Relaxed structures from a DFT study of interstitial H near the interface of nitrided SiO2 on the polar faces of 4H-SiC

They can include metastable forms and reference structures, such as a clean host or a free molecule. Learned potentials proposed many of the starting structures, and made any amorphous part.

A periodic cell (C83H4N13O62Si122, charge +1), relaxed in r2SCAN:
284
Lattice="11.0972 0 0 -0.4268 11.089 0 -0.4669 -0.38 26.8402" pbc="T T T"
C 7.98 0.69 0.546
C 3.237 7.266 0.624
C 2.02 2.052 0.709
C 6.334 6.497 0.726
C 0.187 7.941 0.676
C 10.123 2.932 0.793
N 4.999 1.365 0.924
C 1.205 5.048 0.858
N 8.367 8.777 0.884
N 5.4 9.55 0.863
N 2.442 10.242 0.939
N 10.537 10.964 0.899
N 7.088 3.594 0.974
N 4.188 4.274 0.968
N 9.238 5.815 1.008
Si 4.976 7.822 1.131
Si 7.105 9.998 1.232
Si 9.725 1.131 1.303
Si 6.676 1.889 1.349
Si 1.97 8.545 1.309
Si 10.041 9.286 1.293
Si 1.57 0.322 1.355
Si 3.75 2.578 1.355
Si 0.758 3.323 1.419
Si 8.771 4.122 1.427
Si 5.836 4.762 1.424
Si 2.936 5.502 1.407
Si 8.043 7.069 1.38
Si 4.126 10.753 1.353
Si -0.166 6.24 1.455
H 5.572 8.616 3.032
C 4.853 7.766 3.09
C 1.575 0.376 3.247
C 9.686 1.137 3.211
C 6.708 1.844 3.243
C 1.944 8.494 3.213
C 10.114 9.237 3.211
C 7.139 10.025 3.194
C 4.136 10.72 3.246
C 3.714 2.589 3.254
C 0.75 3.334 3.288
C 8.831 4.078 3.297
C 5.863 4.828 3.294
C 2.895 5.576 3.28
C -0.116 6.273 3.308
C 8 7.035 3.271
Si 6.268 0.138 3.895
Si 3.282 0.871 3.892
Si 0.305 1.608 3.887
Si 8.406 2.347 3.894
Si 5.426 3.082 3.9
Si 2.458 3.829 3.91
Si 10.548 4.55 3.924
Si 7.563 5.307 3.931
Si 4.595 6.041 3.909
Si 1.586 6.78 3.906
Si 9.724 7.527 3.91
Si 3.614 9.023 3.863
Si 0.702 9.744 3.874
Si 8.86 10.505 3.856
Si 6.946 8.329 3.979
C 6.276 0.133 5.787
C 3.291 0.871 5.784
C 0.304 1.606 5.776
C 8.414 2.346 5.785
C 5.435 3.091 5.786
C 2.453 3.834 5.791
C 10.551 4.564 5.8
C 7.563 5.319 5.806
C 4.589 6.066 5.783
C 1.59 6.786 5.793
C 9.695 7.531 5.793
C 6.713 8.28 5.797
C 3.707 8.998 5.76
C 0.727 9.734 5.771
C 8.841 10.48 5.758
Si 1.583 0.369 6.403
Si 9.696 1.113 6.402
Si 6.709 1.86 6.424
Si 3.729 2.598 6.414
Si 0.741 3.333 6.412
Si 8.84 4.076 6.415
Si 5.857 4.818 6.428
Si 2.877 5.561 6.416
Si -0.121 6.295 6.417
Si 8.001 7.027 6.447
Si 4.987 7.781 6.417
Si 2.002 8.507 6.428
Si 10.123 9.255 6.421
Si 7.138 10.018 6.432
Si 4.138 10.728 6.417
C 1.587 0.363 8.279
C 9.694 1.103 8.277
C 6.709 1.86 8.308
C 3.736 2.601 8.289
C 0.741 3.335 8.288
C 8.832 4.086 8.282
C 5.851 4.82 8.309
C 2.884 5.561 8.29
C -0.128 6.305 8.289
C 7.988 7.041 8.321
C 4.998 7.778 8.302
C 2.008 8.509 8.319
C 10.123 9.258 8.308
C 7.132 9.994 8.309
C 4.141 10.723 8.308
Si -0.112 -0.106 8.943
Si 7.991 0.632 8.946
Si 4.999 1.365 8.945
Si 2.038 2.077 8.894
Si 10.099 2.836 8.875
Si 7.135 3.591 8.944
Si 1.169 5.092 8.896
Si 9.275 5.798 8.945
Si 4.147 4.324 8.953
Si 6.274 6.544 8.951
Si 3.291 7.277 8.96
Si 0.295 8.018 8.96
Si 8.419 8.771 8.952
Si 5.421 9.495 8.953
Si 2.431 10.234 8.96
C 10.09 2.834 10.721
C -0.106 -0.099 10.844
C 7.992 0.633 10.837
C 4.995 1.364 10.836
C 2.047 2.067 10.752
C 7.141 3.596 10.834
C 1.169 5.105 10.754
C 9.276 5.799 10.841
C 6.277 6.544 10.841
C 8.418 8.778 10.839
C 5.417 9.483 10.848
C 4.15 4.326 10.857
C 3.284 7.269 10.863
C 0.283 8.016 10.863
C 2.426 10.228 10.867
Si 0.736 3.333 11.163
Si 9.713 1.143 11.448
Si 7.993 7.046 11.447
Si 1.593 0.393 11.512
Si 6.702 1.872 11.452
Si 3.707 2.598 11.471
Si 8.869 4.062 11.45
Si 5.867 4.82 11.488
Si 2.848 5.539 11.498
Si -0.116 6.274 11.5
Si 4.989 7.75 11.503
Si 1.988 8.495 11.496
Si 10.122 9.28 11.487
Si 7.123 9.998 11.466
Si 4.142 10.725 11.472
C 0.737 3.328 12.886
C 9.729 1.17 13.344
C 6.687 1.883 13.317
C 8 7.056 13.308
C 7.113 10.007 13.349
C 3.691 2.609 13.377
C 8.904 4.049 13.367
C 5.906 4.83 13.398
C 2.828 5.502 13.432
C -0.125 6.252 13.45
C 4.971 7.722 13.421
C 1.971 8.485 13.377
C 10.115 9.311 13.393
C 4.14 10.711 13.359
C 1.595 0.415 13.499
Si 0.362 1.838 13.911
Si 8.409 2.357 13.938
Si 2.216 3.735 13.901
Si -0.371 4.382 13.915
Si 7.663 5.33 13.935
Si 3.686 8.982 13.94
Si 6.258 0.159 13.958
Si 3.337 0.886 14.017
Si 5.425 3.126 14
Si 9.679 7.582 13.968
Si 6.701 8.262 13.983
Si 8.807 10.552 13.957
Si 4.553 5.962 14.064
Si 1.571 6.732 14.092
Si 0.721 9.742 14.082
C 0.74 3.299 15.207
O 7.949 5.454 15.549
H 6.711 8.255 15.463
O 3.641 0.966 15.641
O 8.391 2.19 15.577
O 3.49 8.943 15.562
O 8.557 10.738 15.592
N 6.304 0.408 15.7
O 4.55 5.678 15.703
N 9.504 7.778 15.677
N 5.377 3.102 15.759
N 0.739 9.428 15.828
N 1.637 6.796 15.868
Si 7.926 0.753 16.208
Si 5.059 1.463 16.306
H 0.725 3.272 16.296
Si 2.137 8.438 16.307
Si 8.986 6.322 16.442
Si 5.01 4.494 16.741
O 10.359 5.445 16.699
Si -0.622 8.777 16.709
Si 0.613 6.254 17.181
O 6.125 5.17 17.716
O 0.032 7.683 17.73
O 7.917 0.867 17.787
O 3.914 3.928 17.838
O 8.226 6.772 17.765
O 2.597 8.419 17.833
O 9.754 9.688 17.835
O 4.909 1.515 17.921
Si 6.872 6.347 18.528
O 1.16 5.649 18.605
O 5.954 7.673 18.694
O 0.28 0.646 18.834
Si 3.995 2.588 18.761
O 2.515 1.985 18.978
Si 10.006 10.467 19.224
Si 7.619 0.38 19.29
O 6.024 10.336 19.336
Si 2.468 8.847 19.371
O 2.073 10.415 19.386
Si 1.721 0.735 19.577
Si 5.533 8.831 19.747
O 9.001 -0.247 19.804
O 7.428 5.802 19.939
Si 0.678 6.368 20.019
O 3.946 8.768 20.011
O 10.137 6.211 20.112
O 1.431 7.825 20.101
O 7.405 1.726 20.155
O 4.629 2.808 20.224
O -0.382 9.796 20.561
Si 8.801 5.515 20.745
O 8.923 3.888 20.871
O 6.23 8.437 21.148
O 1.411 0.855 21.18
Si 7.918 2.704 21.351
O 1.181 5.629 21.38
Si 5.126 2.606 21.744
Si 0.203 10.66 21.826
O 6.546 3.371 21.927
O 5.421 1.059 22.157
O 8.566 6.136 22.213
O 7.575 10.435 22.167
O 8.659 1.837 22.51
Si 6.6 9.203 22.504
O 10.521 0.024 22.779
O 3.98 3.11 22.755
O 1.255 9.888 22.795
Si 8.969 0.324 23
Si 1.292 5.767 22.978
O 5.297 9.79 23.258
O 2.374 6.897 23.404
Si 5.267 0.221 23.53
Si 7.714 6.611 23.475
O 7.341 8.17 23.46
O 1.818 4.361 23.551
O 6.357 5.733 23.638
O -0.088 6.137 23.733
O 3.71 0.206 23.886
Si 3.174 3.649 24.031
Si 2.022 10.34 24.153
O 8.624 0.008 24.574
O 6.128 0.852 24.778
O 4.185 4.669 24.786
Si 5.287 5.843 24.828
O 8.613 6.499 24.796
O 4.56 7.299 24.81
Si 2.955 7.499 24.774
O 2.543 9.033 24.931
O 1.494 0.113 25.128
O 2.64 2.522 25.068
Si 10.112 6.044 25.075
O -0.066 2.145 25.205
O 8.253 2.366 25.355
Si 7.592 0.859 25.498
O 9.984 4.463 25.46
Si 1.414 1.639 25.667
Si 9.725 2.904 25.808
O 2.409 6.668 26.075
O -0.337 7.151 26.113
O 6.159 5.803 26.192
H 0.784 4.674 26.608

A periodic cell (C83H4N13O62Si122, charge +1), relaxed in r2SCAN:
284
Lattice="11.0972 0 0 -0.4268 11.089 0 -0.4669 -0.38 26.8402" pbc="T T T"
C 7.99 0.694 0.541
C 2.032 2.043 0.706
C 6.357 6.503 0.746
C 3.3 7.268 0.668
C 0.214 7.938 0.684
C 10.134 2.93 0.788
C 1.225 5.033 0.848
N 5.013 1.357 0.923
N 4.23 4.245 0.934
N 8.381 8.779 0.888
N 5.411 9.555 0.866
N 2.454 10.229 0.947
N 10.547 10.961 0.897
N 7.111 3.596 0.971
N 9.267 5.816 1.014
Si 2.993 5.436 1.243
Si 9.729 1.126 1.303
Si 3.764 2.549 1.349
Si 5.046 7.845 1.266
Si 1.99 8.541 1.326
Si 10.049 9.283 1.297
Si 7.111 10.004 1.251
Si 1.577 0.311 1.355
Si 6.692 1.889 1.35
Si 0.762 3.306 1.414
Si 8.791 4.125 1.43
Si 5.877 4.769 1.43
Si 8.061 7.071 1.402
Si 4.146 10.741 1.362
Si -0.149 6.246 1.466
H 2.687 6.493 2.67
C 1.579 0.378 3.245
C 9.683 1.132 3.21
C 6.708 1.854 3.241
C 3.71 2.609 3.244
C 4.994 7.775 3.19
C 1.985 8.486 3.242
C 10.125 9.237 3.212
C 7.13 10.029 3.183
C 4.14 10.733 3.249
C 0.735 3.334 3.281
C 8.832 4.083 3.297
C 5.863 4.824 3.295
C 2.912 5.595 3.282
C -0.123 6.281 3.324
C 7.979 7.054 3.276
Si 8.836 10.488 3.85
Si 6.278 0.139 3.882
Si 3.284 0.872 3.893
Si 0.295 1.598 3.887
Si 8.406 2.348 3.893
Si 5.431 3.089 3.902
Si 2.422 3.807 3.895
Si 10.536 4.554 3.932
Si 7.565 5.325 3.926
Si 4.639 6.077 3.924
Si 9.677 7.543 3.914
Si 6.705 8.303 3.862
Si 3.711 9.01 3.877
Si 0.714 9.748 3.881
Si 1.499 6.84 4.011
C 6.276 0.139 5.78
C 3.29 0.88 5.783
C 0.301 1.612 5.775
C 8.412 2.352 5.783
C 5.433 3.096 5.785
C 2.449 3.852 5.77
C 10.546 4.572 5.805
C 7.558 5.325 5.803
C 4.584 6.067 5.795
C 1.58 6.798 5.842
C 9.687 7.539 5.797
C 6.695 8.285 5.768
C 3.71 9.006 5.778
C 0.727 9.741 5.776
C 8.837 10.482 5.754
Si 1.581 0.377 6.405
Si 9.69 1.112 6.399
Si 6.708 1.86 6.421
Si 3.73 2.606 6.409
Si 0.733 3.34 6.41
Si 8.83 4.083 6.415
Si 5.857 4.822 6.432
Si 2.883 5.566 6.429
Si -0.147 6.302 6.439
Si 7.976 7.052 6.426
Si 4.998 7.792 6.428
Si 2.01 8.533 6.447
Si 10.116 9.263 6.42
Si 7.129 10.002 6.412
Si 4.143 10.736 6.419
C 1.585 0.37 8.281
C 9.691 1.109 8.274
C 6.706 1.867 8.306
C 3.731 2.611 8.284
C 0.74 3.342 8.285
C 8.828 4.092 8.283
C 5.849 4.825 8.313
C 2.88 5.566 8.297
C -0.136 6.312 8.301
C 7.981 7.049 8.314
C 4.993 7.782 8.313
C 2.006 8.519 8.331
C 10.119 9.264 8.309
C 7.128 9.998 8.302
C 4.139 10.732 8.311
Si -0.116 -0.1 8.943
Si 7.987 0.633 8.941
Si 4.997 1.372 8.944
Si 2.035 2.084 8.894
Si 10.095 2.842 8.873
Si 7.132 3.595 8.945
Si 1.164 5.098 8.901
Si 9.264 5.808 8.947
Si 8.412 8.777 8.948
Si 4.146 4.33 8.957
Si 6.273 6.551 8.954
Si 3.29 7.285 8.967
Si 0.29 8.028 8.965
Si 5.421 9.501 8.954
Si 2.431 10.244 8.966
C 10.089 2.841 10.72
C -0.108 -0.092 10.844
C 7.989 0.639 10.835
C 4.993 1.372 10.836
C 2.046 2.074 10.752
C 7.139 3.602 10.835
C 1.167 5.111 10.758
C 9.271 5.806 10.842
C 6.276 6.55 10.845
C 8.415 8.784 10.839
C 4.148 4.333 10.861
C 3.28 7.275 10.869
C 0.28 8.023 10.867
C 5.415 9.49 10.851
C 2.425 10.236 10.872
Si 0.734 3.339 11.165
Si 9.71 1.149 11.447
Si 7.99 7.053 11.45
Si 1.59 0.401 11.514
Si 6.701 1.878 11.451
Si 3.705 2.605 11.473
Si 8.867 4.068 11.451
Si 5.867 4.827 11.49
Si 2.846 5.545 11.502
Si -0.12 6.281 11.502
Si 4.987 7.757 11.505
Si 1.986 8.502 11.5
Si 10.119 9.287 11.489
Si 7.12 10.005 11.466
Si 4.141 10.733 11.473
C 0.735 3.334 12.888
C 9.727 1.177 13.344
C 6.685 1.889 13.318
C 7.999 7.064 13.312
C 3.69 2.616 13.38
C 8.903 4.055 13.367
C 5.905 4.837 13.401
C 2.827 5.509 13.437
C 4.97 7.729 13.424
C 1.97 8.492 13.381
C 10.114 9.318 13.395
C 7.112 10.014 13.35
C 4.139 10.719 13.361
C 1.593 0.422 13.502
C -0.126 6.258 13.452
Si 0.36 1.844 13.913
Si 8.407 2.364 13.939
Si 2.215 3.741 13.904
Si -0.372 4.388 13.916
Si 7.663 5.336 13.937
Si 3.686 8.99 13.941
Si 6.257 0.166 13.96
Si 3.336 0.893 14.02
Si 5.424 3.133 14.002
Si 9.678 7.589 13.97
Si 6.7 8.27 13.985
Si 8.806 10.559 13.957
Si 4.554 5.969 14.068
Si 1.57 6.74 14.095
Si 0.719 9.75 14.084
C 0.738 3.305 15.209
H 6.711 8.263 15.466
O 3.64 0.974 15.644
O 8.391 2.196 15.578
O 7.953 5.459 15.551
O 3.49 8.953 15.564
O 8.557 10.744 15.592
N 6.303 0.415 15.702
O 4.554 5.687 15.707
N 9.505 7.784 15.68
N 5.377 3.109 15.761
N 0.737 9.437 15.83
N 1.639 6.806 15.871
Si 7.926 0.759 16.208
Si 5.06 1.47 16.308
H 0.723 3.279 16.298
Si 2.137 8.449 16.308
Si 8.991 6.326 16.444
Si 5.015 4.502 16.744
O 10.365 5.451 16.702
Si -0.622 8.784 16.711
Si 0.617 6.263 17.184
O 6.131 5.173 17.721
O 0.034 7.691 17.734
O 7.921 0.87 17.787
O 3.917 3.938 17.841
O 8.234 6.772 17.77
O 2.596 8.434 17.834
O 9.754 9.696 17.837
O 4.91 1.523 17.924
Si 6.881 6.349 18.534
O 1.168 5.659 18.608
O 5.963 7.676 18.697
O 0.292 0.649 18.832
Si 4.001 2.598 18.765
O 2.521 1.997 18.989
Si 10.014 10.475 19.224
Si 7.627 0.386 19.291
O 6.036 10.34 19.341
Si 2.476 8.858 19.374
O 2.086 10.427 19.398
Si 1.728 0.744 19.582
Si 5.542 8.834 19.749
O 9.012 -0.232 19.809
O 7.439 5.806 19.945
Si 0.689 6.377 20.023
O 3.954 8.773 20.01
O 10.149 6.218 20.119
O 1.439 7.836 20.104
O 7.413 1.736 20.152
O 4.639 2.823 20.226
O -0.375 9.8 20.56
Si 8.813 5.52 20.752
O 8.938 3.893 20.876
O 1.411 0.864 21.184
O 6.233 8.436 21.151
Si 7.932 2.708 21.35
O 1.198 5.642 21.385
Si 5.142 2.617 21.742
Si 0.21 10.662 21.826
O 6.562 3.379 21.926
O 5.439 1.069 22.15
O 8.583 6.142 22.221
O 7.586 10.425 22.168
O 8.67 1.832 22.505
Si 6.602 9.2 22.507
O 10.529 0.017 22.786
O 4 3.118 22.761
O 1.269 9.892 22.79
Si 8.977 0.319 22.998
Si 1.303 5.777 22.983
O 5.302 9.8 23.254
O 2.367 6.914 23.427
Si 5.278 0.233 23.524
Si 7.731 6.611 23.485
O 7.333 8.163 23.466
O 1.837 4.372 23.554
O 6.398 5.703 23.659
O -0.082 6.131 23.732
O 3.718 0.229 23.868
Si 3.191 3.659 24.034
Si 2.041 10.352 24.142
O 8.629 0.009 24.573
O 4.598 7.312 24.724
O 6.136 0.861 24.775
O 4.197 4.68 24.796
Si 5.305 5.853 24.824
O 8.635 6.524 24.808
Si 3.001 7.525 24.768
O 2.581 9.056 24.926
O 1.509 0.118 25.121
O 2.65 2.536 25.076
Si 10.128 6.047 25.079
O -0.053 2.15 25.203
O 8.263 2.368 25.348
Si 7.599 0.86 25.498
O 9.992 4.464 25.461
Si 1.426 1.64 25.662
Si 9.732 2.904 25.803
O 2.505 6.705 26.1
O -0.287 7.132 26.121
O 6.149 5.843 26.203
H 0.744 4.65 26.596

A periodic cell (C83H4N13O62Si122, charge +1), relaxed in r2SCAN:
284
Lattice="11.0972 0 0 -0.4268 11.089 0 -0.4669 -0.38 26.8402" pbc="T T T"
C 7.981 0.704 0.541
C 3.253 7.279 0.643
C 2.02 2.058 0.71
C 6.336 6.513 0.728
C 0.197 7.949 0.68
C 10.12 2.943 0.792
N 5.403 9.571 0.847
N 5.001 1.375 0.924
C 1.203 5.055 0.857
N 8.373 8.793 0.884
N 2.449 10.25 0.94
N 10.541 10.973 0.898
N 7.086 3.609 0.974
N 4.184 4.28 0.969
N 9.239 5.828 1.011
Si 4.995 7.861 1.142
Si 7.107 10.015 1.232
Si 9.726 1.14 1.301
Si 6.677 1.902 1.347
Si 1.987 8.552 1.316
Si 10.049 9.294 1.291
Si 4.133 10.763 1.349
Si 1.573 0.327 1.355
Si 3.748 2.583 1.356
Si 0.755 3.328 1.419
Si 8.77 4.136 1.427
Si 5.829 4.77 1.425
Si 2.931 5.504 1.408
Si 8.051 7.086 1.386
Si -0.164 6.25 1.459
H 5.928 7.164 3.007
C 4.97 7.709 3.122
C 1.583 0.372 3.247
C 9.686 1.14 3.209
C 6.71 1.859 3.24
C 2.022 8.481 3.221
C 10.137 9.237 3.208
C 7.139 10.053 3.177
C 4.158 10.719 3.241
C 3.712 2.581 3.256
C 0.736 3.326 3.288
C 8.825 4.093 3.296
C 5.844 4.829 3.301
C 2.852 5.539 3.282
C -0.122 6.285 3.312
C 7.976 7.072 3.28
Si 6.28 0.155 3.886
Si 3.289 0.861 3.893
Si 0.302 1.601 3.887
Si 8.408 2.356 3.893
Si 5.424 3.081 3.901
Si 2.438 3.805 3.914
Si 10.544 4.557 3.925
Si 7.555 5.323 3.934
Si 4.517 5.984 3.931
Si 1.585 6.776 3.91
Si 9.707 7.538 3.909
Si 6.827 8.392 3.936
Si 3.714 9.02 3.877
Si 0.737 9.735 3.874
Si 8.864 10.503 3.85
C 6.281 0.138 5.782
C 3.296 0.866 5.784
C 0.304 1.602 5.776
C 8.415 2.35 5.783
C 5.433 3.09 5.787
C 2.447 3.827 5.795
C 10.55 4.566 5.801
C 7.557 5.324 5.807
C 4.575 6.057 5.795
C 1.589 6.785 5.796
C 9.692 7.534 5.792
C 6.703 8.289 5.786
C 3.724 8.995 5.763
C 0.735 9.73 5.769
C 8.842 10.479 5.754
Si 1.585 0.366 6.403
Si 9.695 1.112 6.401
Si 6.711 1.862 6.423
Si 3.729 2.595 6.416
Si 0.736 3.33 6.414
Si 8.837 4.08 6.415
Si 5.854 4.815 6.431
Si 2.867 5.553 6.428
Si -0.126 6.298 6.417
Si 7.992 7.04 6.434
Si 4.994 7.777 6.425
Si 2.009 8.505 6.425
Si 10.124 9.256 6.417
Si 7.137 10.016 6.428
Si 4.148 10.729 6.418
C 1.588 0.362 8.279
C 9.693 1.103 8.275
C 6.709 1.861 8.308
C 3.735 2.599 8.29
C 0.738 3.334 8.29
C 8.83 4.087 8.282
C 5.849 4.819 8.312
C 2.879 5.558 8.298
C -0.13 6.306 8.289
C 7.985 7.044 8.315
C 4.997 7.774 8.306
C 2.012 8.508 8.317
C 10.124 9.258 8.305
C 7.132 9.995 8.308
C 4.144 10.722 8.308
Si -0.112 -0.106 8.941
Si 7.991 0.631 8.945
Si 5 1.364 8.946
Si 2.037 2.076 8.895
Si 10.097 2.836 8.876
Si 7.134 3.591 8.945
Si 1.165 5.091 8.9
Si 9.273 5.802 8.943
Si 8.419 8.771 8.949
Si 4.146 4.322 8.956
Si 6.276 6.543 8.952
Si 3.291 7.276 8.963
Si 0.296 8.019 8.957
Si 5.423 9.493 8.954
Si 2.433 10.233 8.96
C 10.089 2.835 10.722
C -0.106 -0.098 10.843
C 7.991 0.633 10.837
C 4.995 1.364 10.837
C 2.047 2.067 10.753
C 7.141 3.596 10.835
C 1.168 5.105 10.757
C 9.275 5.8 10.839
C 6.278 6.543 10.843
C 8.418 8.778 10.838
C 5.417 9.482 10.849
C 4.149 4.326 10.86
C 3.283 7.269 10.865
C 0.284 8.016 10.862
C 2.427 10.228 10.867
Si 0.735 3.332 11.164
Si 9.713 1.143 11.448
Si 7.993 7.047 11.448
Si 1.593 0.393 11.512
Si 6.702 1.871 11.453
Si 3.707 2.598 11.473
Si 8.869 4.063 11.45
Si 5.867 4.82 11.489
Si 2.848 5.538 11.5
Si -0.117 6.275 11.5
Si 4.989 7.75 11.504
Si 1.988 8.495 11.497
Si 10.122 9.28 11.487
Si 7.123 9.998 11.466
Si 4.143 10.725 11.472
C 0.737 3.327 12.887
C 9.729 1.17 13.344
C 6.687 1.883 13.318
C 8 7.057 13.309
C 7.113 10.008 13.35
C 3.692 2.609 13.379
C 8.904 4.05 13.367
C 5.906 4.831 13.4
C 2.828 5.503 13.435
C 4.971 7.722 13.422
C 1.971 8.485 13.378
C 10.115 9.312 13.393
C 4.14 10.711 13.36
C 1.595 0.415 13.5
C -0.125 6.252 13.451
Si 0.362 1.838 13.912
Si 8.409 2.358 13.939
Si 2.216 3.735 13.903
Si -0.371 4.382 13.916
Si 7.664 5.33 13.936
Si 3.686 8.983 13.94
Si 6.258 0.159 13.959
Si 3.337 0.886 14.019
Si 5.425 3.127 14.002
Si 9.679 7.583 13.969
Si 6.702 8.262 13.984
Si 8.807 10.553 13.958
Si 4.554 5.962 14.066
Si 1.571 6.733 14.094
Si 0.721 9.743 14.082
C 0.74 3.299 15.209
O 7.951 5.454 15.55
H 6.712 8.255 15.464
O 3.642 0.967 15.642
O 8.392 2.191 15.577
O 3.49 8.945 15.563
O 8.557 10.738 15.592
N 6.304 0.409 15.702
O 4.553 5.68 15.705
N 9.504 7.779 15.679
N 5.378 3.103 15.761
N 0.738 9.43 15.829
N 1.638 6.799 15.87
Si 7.927 0.754 16.209
Si 5.06 1.464 16.307
H 0.724 3.273 16.297
Si 2.137 8.442 16.308
Si 8.989 6.321 16.443
Si 5.013 4.496 16.743
O 10.363 5.446 16.7
Si -0.622 8.778 16.711
Si 0.615 6.256 17.183
O 6.128 5.171 17.72
O 0.033 7.685 17.732
O 7.919 0.868 17.787
O 3.915 3.932 17.839
O 8.231 6.769 17.768
O 2.595 8.428 17.834
O 9.755 9.689 17.837
O 4.909 1.518 17.923
Si 6.877 6.348 18.532
O 1.164 5.653 18.608
O 5.96 7.675 18.694
O 0.287 0.645 18.833
Si 3.998 2.592 18.763
O 2.518 1.99 18.984
Si 10.01 10.469 19.226
Si 7.623 0.383 19.291
O 6.03 10.338 19.338
Si 2.473 8.852 19.374
O 2.082 10.42 19.396
Si 1.725 0.738 19.582
Si 5.538 8.833 19.747
O 9.007 -0.239 19.807
O 7.432 5.807 19.944
Si 0.684 6.372 20.022
O 3.951 8.768 20.01
O 10.142 6.214 20.117
O 1.435 7.83 20.103
O 7.408 1.731 20.154
O 4.633 2.816 20.225
O -0.378 9.798 20.562
Si 8.806 5.519 20.75
O 8.928 3.892 20.873
O 6.233 8.439 21.149
O 1.409 0.859 21.183
Si 7.922 2.708 21.351
O 1.19 5.635 21.384
Si 5.13 2.612 21.744
Si 0.205 10.661 21.828
O 6.551 3.374 21.928
O 5.423 1.064 22.154
O 8.574 6.14 22.219
O 7.576 10.437 22.168
O 8.664 1.839 22.508
Si 6.6 9.206 22.505
O 10.523 0.021 22.783
O 3.986 3.116 22.757
O 1.26 9.892 22.797
Si 8.972 0.326 23
Si 1.3 5.774 22.982
O 5.297 9.796 23.256
O 2.379 6.904 23.413
Si 5.269 0.227 23.529
Si 7.724 6.618 23.48
O 7.339 8.173 23.462
O 1.826 4.369 23.556
O 6.375 5.728 23.648
O -0.081 6.143 23.734
O 3.712 0.214 23.886
Si 3.181 3.655 24.035
Si 2.026 10.346 24.154
O 8.626 0.015 24.574
O 6.13 0.862 24.775
O 4.195 4.673 24.789
Si 5.296 5.848 24.828
O 8.626 6.522 24.802
O 4.575 7.307 24.792
Si 2.97 7.508 24.777
O 2.552 9.041 24.934
O 1.497 0.12 25.129
O 2.645 2.529 25.071
Si 10.123 6.054 25.078
O -0.062 2.155 25.205
O 8.255 2.376 25.349
Si 7.594 0.869 25.495
O 9.983 4.473 25.46
Si 1.417 1.646 25.667
Si 9.726 2.914 25.807
O 2.446 6.677 26.088
O -0.312 7.153 26.117
O 6.161 5.817 26.198
H 0.775 4.678 26.607
